Relaxed structures: Rb5AuO2Po

One point defect at a time was put into Rb5AuO2Po: Rb vacancy (10-fold site); Po vacancy. The perfect cell has 36 atoms. In each cell the atoms and the lattice relaxed.

Rb5AuO2Po (P4/mmm), relaxed in r2SCAN:
{"group": "P4/mmm", "cell": {"a": 5.708, "c": 9.549}, "sites": [["Au", "1b", 0, 0, 0.5], ["O", "2g", 0, 0, 0.29], ["Po", "1c", 0.5, 0.5, 0], ["Rb", "1a", 0, 0, 0], ["Rb", "4i", 0, 0.5, 0.2684]]}

A neutral Rb vacancy (10-fold site) in Rb5AuO2Po (P4/mmm), 36-atom cell, spin-polarized, relaxed in r2SCAN:
{"group": "I4/mmm", "cell": {"a": 11.4, "c": 19.235}, "sites": [["Au", "4d", 0, 0.5, 0.25], ["Au", "4e", 0, 0, 0.2543], ["O", "4e", 0, 0, 0.1523], ["O", "4e", 0, 0, 0.3571], ["O", "8g", 0, 0.5, 0.1465], ["Po", "8h", 0.2429, 0.2429, 0.5], ["Rb", "2b", 0, 0, 0.5], ["Rb", "4c", 0, 0.5, 0], ["Rb", "16n", 0, 0.241, 0.1239], ["Rb", "16n", 0, 0.251, 0.3649]]}

A neutral Rb vacancy (10-fold site) in Rb5AuO2Po (P4/mmm), 36-atom cell, spin-polarized, relaxed in PBEsol:
{"group": "I4/mmm", "cell": {"a": 11.296, "c": 19.04}, "sites": [["Au", "4d", 0, 0.5, 0.25], ["Au", "4e", 0, 0, 0.2544], ["O", "4e", 0, 0, 0.1518], ["O", "4e", 0, 0, 0.3579], ["O", "8g", 0, 0.5, 0.1459], ["Po", "8h", 0.2425, 0.2425, 0.5], ["Rb", "2b", 0, 0, 0.5], ["Rb", "4c", 0, 0.5, 0], ["Rb", "16n", 0, 0.241, 0.1233], ["Rb", "16n", 0, 0.2508, 0.3654]]}

A neutral Rb vacancy (10-fold site) in Rb5AuO2Po (P4/mmm), 36-atom cell, spin-polarized, relaxed in r2SCAN+D3(BJ):
{"group": "I4/mmm", "cell": {"a": 11.312, "c": 19.099}, "sites": [["Au", "4d", 0, 0.5, 0.25], ["Au", "4e", 0, 0, 0.2537], ["O", "4e", 0, 0, 0.1512], ["O", "4e", 0, 0, 0.3572], ["O", "8g", 0, 0.5, 0.1459], ["Po", "8h", 0.2429, 0.2429, 0.5], ["Rb", "2b", 0, 0, 0.5], ["Rb", "4c", 0, 0.5, 0], ["Rb", "16n", 0, 0.2413, 0.1239], ["Rb", "16n", 0, 0.2509, 0.3648]]}

A neutral Po vacancy in Rb5AuO2Po (P4/mmm), 36-atom cell, relaxed in r2SCAN:
{"group": "I4/mmm", "cell": {"a": 11.45, "c": 19.054}, "sites": [["Au", "8f", 0.25, 0.25, 0.25], ["O", "16m", 0.2495, 0.2495, 0.3555], ["Po", "2a", 0, 0, 0], ["Po", "4c", 0, 0.5, 0], ["Rb", "8h", 0.244, 0.244, 0], ["Rb", "16n", 0, 0.2487, 0.1364], ["Rb", "16n", 0, 0.2521, 0.3635]]}

A neutral Po vacancy in Rb5AuO2Po (P4/mmm), 36-atom cell, relaxed in PBEsol:
{"group": "I4/mmm", "cell": {"a": 11.357, "c": 18.866}, "sites": [["Au", "8f", 0.25, 0.25, 0.25], ["O", "16m", 0.2491, 0.2491, 0.356], ["Po", "2a", 0, 0, 0], ["Po", "4c", 0, 0.5, 0], ["Rb", "8h", 0.2442, 0.2442, 0], ["Rb", "16n", 0, 0.2484, 0.1358], ["Rb", "16n", 0, 0.2523, 0.3635]]}

A neutral Po vacancy in Rb5AuO2Po (P4/mmm), 36-atom cell, relaxed in r2SCAN+D3(BJ):
{"group": "I4/mmm", "cell": {"a": 11.36, "c": 18.94}, "sites": [["Au", "8f", 0.25, 0.25, 0.25], ["O", "16m", 0.2494, 0.2494, 0.3559], ["Po", "2a", 0, 0, 0], ["Po", "4c", 0, 0.5, 0], ["Rb", "8h", 0.2445, 0.2445, 0], ["Rb", "16n", 0, 0.2487, 0.1362], ["Rb", "16n", 0, 0.2517, 0.3637]]}
